Relaxed structures from a DFT study of MoOCl4 adsorbed on hydroxylated monoclinic HfO2(-111), with 2.3 terminal OH and 2.3 bridging OH per nm²

They can include metastable forms and reference structures, such as a clean host or a free molecule. Learned potentials proposed many of the starting structures, and made any amorphous part.

A slab (Cl4H12Hf36MoO79), relaxed in r2SCAN+rVV10 with the first 45 atoms held:
132
Lattice="11.8704 0 0 -4.9449 11.0328 0 0 0 32" pbc="T T F"
H 5.751 0.775 5.004
H 0.148 4.439 5
H 6.411 8.122 5.001
O 6.536 0.742 5.556
O 0.933 4.409 5.553
O 7.196 8.091 5.554
H 7.313 2.317 5.789
H 1.708 5.995 5.787
H -3.897 9.674 5.787
O 7.827 3.063 6.194
O 2.221 6.74 6.193
O -3.384 10.418 6.194
O 10.59 0.437 6.717
O 4.985 4.115 6.717
O -0.62 7.793 6.717
O 4.18 0.523 6.891
O -1.425 4.201 6.891
O 4.84 7.878 6.891
O 1.743 1.992 7.309
Hf 9.5 2.307 7.263
O 8.008 5.67 7.308
Hf 3.895 5.984 7.263
O 2.403 9.348 7.307
Hf -1.71 9.662 7.263
Hf 6.26 0.164 7.485
O 8.253 0.694 7.528
Hf 3.756 2.563 7.468
Hf 0.655 3.841 7.484
O 2.648 4.372 7.528
Hf -1.849 6.241 7.467
Hf 6.92 7.519 7.484
O -2.957 8.05 7.527
Hf 4.416 9.918 7.467
Hf 0.508 0.409 7.787
Hf 6.774 4.087 7.787
Hf 1.168 7.764 7.787
O 5.817 2.115 8.188
O 0.213 5.793 8.187
O 6.478 9.47 8.187
O -0.555 2.245 8.378
O 5.71 5.923 8.378
O 0.104 9.6 8.378
O 8.502 3.201 8.729
O 2.897 6.879 8.728
O -2.708 10.556 8.728
O 3.699 2.783 9.432
O -1.9 6.45 9.434
O 4.365 10.119 9.434
O 6.611 0.144 9.787
O 1.017 3.834 9.79
O 7.277 7.517 9.8
O 0.205 0.29 9.943
O 6.468 3.988 9.947
O 0.86 7.653 9.938
Hf 5.485 1.992 10.306
Hf -0.104 5.651 10.294
Hf 6.148 9.332 10.29
Hf -0.261 2.283 10.545
Hf 0.387 9.635 10.543
O 4.218 0.411 10.587
O -1.378 4.089 10.588
Hf 5.992 5.972 10.598
O 4.879 7.769 10.595
O 9.64 1.664 10.683
Hf 8.517 3.481 10.738
O 4.034 5.371 10.723
O -1.601 9.035 10.678
Hf -2.693 10.864 10.74
Hf 2.908 7.181 10.757
Hf 8.356 0.114 10.976
Hf 2.771 3.795 11.002
Hf -2.841 7.465 10.979
O 1.767 1.796 11.337
O 8.05 5.466 11.331
O 2.414 9.156 11.345
O 7.245 1.95 11.479
O 1.64 5.64 11.51
O -3.987 9.306 11.553
O -1.062 6.67 11.85
O 4.526 2.971 11.853
O 5.205 10.291 11.871
O -0.273 2.573 12.567
O 6.071 6.353 12.637
O 0.349 9.888 12.576
O 8.846 3.519 12.894
O 3.205 7.261 12.947
O -2.384 10.884 12.888
O 8.018 0.006 13.05
O 2.4 3.642 13.087
O -3.179 7.342 13.097
Hf 7.772 5.324 13.433
Hf 1.48 1.701 13.492
Hf 2.112 9.059 13.499
O 5.596 1.379 13.736
Hf -3.595 9.318 13.7
Hf 7.588 1.923 13.785
O 6.521 3.756 13.814
O -0.006 5.075 13.756
Hf 1.997 5.616 13.793
Hf -1.105 6.882 13.813
Hf 5.153 10.602 13.819
O 0.238 0.11 13.883
Hf 4.48 3.221 13.863
Hf -1.244 3.474 14.049
O 0.891 7.462 13.993
O 6.347 8.744 14.097
Hf -0.595 10.852 14.052
O 4.075 5.256 14.177
Hf 4.942 7.191 14.168
O 9.676 1.562 14.391
O -1.622 8.918 14.438
O 3.909 9.098 14.504
O 3.247 1.627 14.564
O -2.342 5.339 14.55
O 0.432 2.702 15.096
O 1.062 10.072 15.103
O 6.668 6.011 15.206
H 0.964 3.433 15.507
H 1.582 10.812 15.516
O 7.31 1.329 15.698
O 1.783 5.001 15.698
O -3.613 9.574 15.954
H 8.054 1.362 16.305
H 2.548 5.01 16.285
H -2.855 9.095 16.316
H 7.484 9.242 16.433
Cl 4.952 3.638 16.514
Cl 4.556 7.11 16.697
O 7.873 4.185 16.811
Mo 6.679 5.343 16.915
Cl 8.041 7.084 17.682
Cl 5.911 5.183 19.079

A slab (Cl4H12Hf36MoO79), relaxed in r2SCAN+rVV10 with the first 45 atoms held:
132
Lattice="11.8704 0 0 -4.9449 11.0328 0 0 0 32" pbc="T T F"
H 5.751 0.775 5.004
H 0.148 4.439 5
H 6.411 8.122 5.001
O 6.536 0.742 5.556
O 0.933 4.409 5.553
O 7.196 8.091 5.554
H 7.313 2.317 5.789
H 1.708 5.995 5.787
H -3.897 9.674 5.787
O 7.827 3.063 6.194
O 2.221 6.74 6.193
O -3.384 10.418 6.194
O 10.59 0.437 6.717
O 4.985 4.115 6.717
O -0.62 7.793 6.717
O 4.18 0.523 6.891
O -1.425 4.201 6.891
O 4.84 7.878 6.891
O 1.743 1.992 7.309
Hf 9.5 2.307 7.263
O 8.008 5.67 7.308
Hf 3.895 5.984 7.263
O 2.403 9.348 7.307
Hf -1.71 9.662 7.263
Hf 6.26 0.164 7.485
O 8.253 0.694 7.528
Hf 3.756 2.563 7.468
Hf 0.655 3.841 7.484
O 2.648 4.372 7.528
Hf -1.849 6.241 7.467
Hf 6.92 7.519 7.484
O -2.957 8.05 7.527
Hf 4.416 9.918 7.467
Hf 0.508 0.409 7.787
Hf 6.774 4.087 7.787
Hf 1.168 7.764 7.787
O 5.817 2.115 8.188
O 0.213 5.793 8.187
O 6.478 9.47 8.187
O -0.555 2.245 8.378
O 5.71 5.923 8.378
O 0.104 9.6 8.378
O 8.502 3.201 8.729
O 2.897 6.879 8.728
O -2.708 10.556 8.728
O 3.702 2.765 9.435
O -1.9 6.443 9.434
O 4.36 10.139 9.434
O 6.625 0.153 9.794
O 1.012 3.837 9.796
O 7.269 7.505 9.789
O 0.205 0.311 9.946
O 6.464 3.974 9.938
O 0.865 7.645 9.943
Hf 5.504 1.969 10.293
Hf -0.119 5.655 10.291
Hf 6.138 9.353 10.318
Hf 5.992 5.96 10.539
Hf 0.402 9.638 10.546
O 4.229 0.41 10.595
Hf -0.273 2.291 10.584
O -1.387 4.093 10.597
O 4.875 7.766 10.589
O 9.639 1.695 10.72
O 4.003 5.356 10.673
Hf 2.91 7.183 10.743
O -1.572 9.022 10.679
Hf -2.692 10.836 10.739
Hf 8.509 3.503 10.752
Hf 8.387 0.11 11.018
Hf 2.763 3.786 10.977
Hf -2.855 7.472 10.975
O 1.783 1.787 11.339
O 8.016 5.482 11.337
O 2.427 9.148 11.344
O 7.247 1.957 11.514
O -3.964 9.308 11.486
O 1.613 5.623 11.554
O 4.546 2.995 11.845
O -1.054 6.626 11.873
O 5.189 10.328 11.871
O -0.193 2.674 12.621
O 5.952 6.213 12.57
O 0.379 9.909 12.572
O 8.799 3.593 12.927
O 3.208 7.192 12.887
O -2.367 10.879 12.898
O -3.193 7.359 13.047
O 2.429 3.665 13.095
O 3.057 10.988 13.104
Hf 1.499 1.647 13.441
Hf 7.708 5.389 13.494
Hf 2.138 9.047 13.5
Hf 1.996 5.629 13.708
O 6.255 8.738 13.748
O 0.261 0.084 13.83
O 5.592 1.397 13.755
Hf 7.595 1.935 13.788
Hf 4.502 3.205 13.804
Hf -1.113 6.92 13.824
Hf -3.629 9.276 13.785
O 0.907 7.45 13.947
Hf 5.139 10.578 13.925
O 6.497 3.781 13.994
O 0.058 5.063 14.046
Hf 5.006 7.174 14.05
Hf -0.587 10.823 14.048
Hf -1.335 3.509 14.101
O 9.668 1.599 14.16
O 3.994 5.247 14.443
O -1.537 8.919 14.396
O -2.366 5.415 14.507
O 3.258 1.673 14.55
O 3.897 8.959 14.564
O 6.66 6.388 15.095
O 1.087 10.062 15.097
O 0.376 2.39 15.22
H 7.19 7.138 15.497
H 1.622 10.8 15.496
O 7.4 1.304 15.692
O 7.985 8.599 15.68
O 1.977 5.523 15.97
H 8.188 1.214 16.242
H 2.873 5.253 16.218
H -3.129 8.594 16.271
H 1.361 5.008 16.514
Cl 5.586 10.966 16.472
Cl 10.125 3.451 16.689
Mo 0.328 2.058 17.021
Cl 1.901 0.428 17.14
O 1.246 3.362 17.558
Cl -0.66 1.678 19.062

A slab (Cl4H12Hf36MoO79), relaxed in r2SCAN+rVV10 with the first 45 atoms held:
132
Lattice="11.8704 0 0 -4.9449 11.0328 0 0 0 32" pbc="T T F"
H 5.751 0.775 5.004
H 0.148 4.439 5
H 6.411 8.122 5.001
O 6.536 0.742 5.556
O 0.933 4.409 5.553
O 7.196 8.091 5.554
H 7.313 2.317 5.789
H 1.708 5.995 5.787
H -3.897 9.674 5.787
O 7.827 3.063 6.194
O 2.221 6.74 6.193
O -3.384 10.418 6.194
O 10.59 0.437 6.717
O 4.985 4.115 6.717
O -0.62 7.793 6.717
O 4.18 0.523 6.891
O -1.425 4.201 6.891
O 4.84 7.878 6.891
O 1.743 1.992 7.309
Hf 9.5 2.307 7.263
O 8.008 5.67 7.308
Hf 3.895 5.984 7.263
O 2.403 9.348 7.307
Hf -1.71 9.662 7.263
Hf 6.26 0.164 7.485
O 8.253 0.694 7.528
Hf 3.756 2.563 7.468
Hf 0.655 3.841 7.484
O 2.648 4.372 7.528
Hf -1.849 6.241 7.467
Hf 6.92 7.519 7.484
O -2.957 8.05 7.527
Hf 4.416 9.918 7.467
Hf 0.508 0.409 7.787
Hf 6.774 4.087 7.787
Hf 1.168 7.764 7.787
O 5.817 2.115 8.188
O 0.213 5.793 8.187
O 6.478 9.47 8.187
O -0.555 2.245 8.378
O 5.71 5.923 8.378
O 0.104 9.6 8.378
O 8.502 3.201 8.729
O 2.897 6.879 8.728
O -2.708 10.556 8.728
O 3.7 2.781 9.434
O -1.904 6.445 9.434
O 4.365 10.118 9.434
O 6.61 0.148 9.786
O 1.015 3.831 9.791
O 7.277 7.515 9.797
O 0.204 0.289 9.942
O 6.469 3.987 9.947
O 0.86 7.652 9.937
Hf 5.484 1.99 10.307
Hf -0.106 5.65 10.293
Hf 6.149 9.332 10.293
Hf -0.262 2.279 10.549
Hf 0.387 9.635 10.54
O 4.217 0.412 10.592
O -1.376 4.088 10.599
Hf 5.993 5.968 10.588
O 4.879 7.771 10.599
O 9.635 1.668 10.677
Hf 8.517 3.485 10.742
O 4.032 5.368 10.716
O -1.6 9.036 10.675
Hf -2.696 10.86 10.744
Hf 2.907 7.18 10.751
Hf 8.358 0.114 10.974
Hf 2.768 3.791 11.003
Hf -2.844 7.467 10.981
O 1.765 1.791 11.341
O 8.049 5.468 11.341
O 2.415 9.156 11.34
O 7.245 1.95 11.484
O 1.64 5.638 11.508
O -3.988 9.304 11.552
O -1.06 6.678 11.843
O 4.524 2.973 11.86
O 5.213 10.312 11.87
O -0.285 2.537 12.577
O 6.065 6.341 12.62
O 0.354 9.891 12.569
O 8.845 3.524 12.898
O 3.199 7.259 12.935
O -2.398 10.882 12.898
O 8.018 0 13.047
O 2.386 3.627 13.085
O -3.177 7.344 13.097
Hf 1.477 1.693 13.505
Hf 7.761 5.335 13.451
Hf 2.107 9.061 13.497
O 5.596 1.379 13.733
O -0.013 5.067 13.73
Hf -3.61 9.304 13.727
Hf 7.59 1.917 13.775
O 6.526 3.753 13.799
Hf 1.989 5.606 13.781
Hf -1.103 6.882 13.805
Hf 5.155 10.596 13.825
Hf 4.485 3.215 13.862
O 0.25 0.093 13.962
Hf -1.25 3.469 14.05
O 0.895 7.453 13.989
O 6.312 8.74 14.008
Hf -0.597 10.847 14.046
O 4.061 5.236 14.142
Hf 4.937 7.192 14.114
O 9.662 1.562 14.401
O -1.592 8.93 14.425
O -2.34 5.347 14.547
O 3.903 9.095 14.512
O 3.253 1.635 14.579
O 0.425 2.705 15.098
O 1.059 10.066 15.093
O 6.631 6.078 15.215
H 0.955 3.439 15.508
H 1.58 10.82 15.494
O 7.274 1.282 15.681
O 1.756 4.984 15.686
O -3.647 9.089 15.935
O 5.258 3.947 16.102
H -2.736 8.903 16.204
H 8.015 1.296 16.293
H 2.477 5.058 16.319
H 7.661 8.505 16.508
Cl 4.341 6.954 16.616
Mo 6.209 5.197 16.79
Cl 8.122 4.007 17.069
Cl 7.38 7.092 17.94
Cl 5.254 4.899 18.863
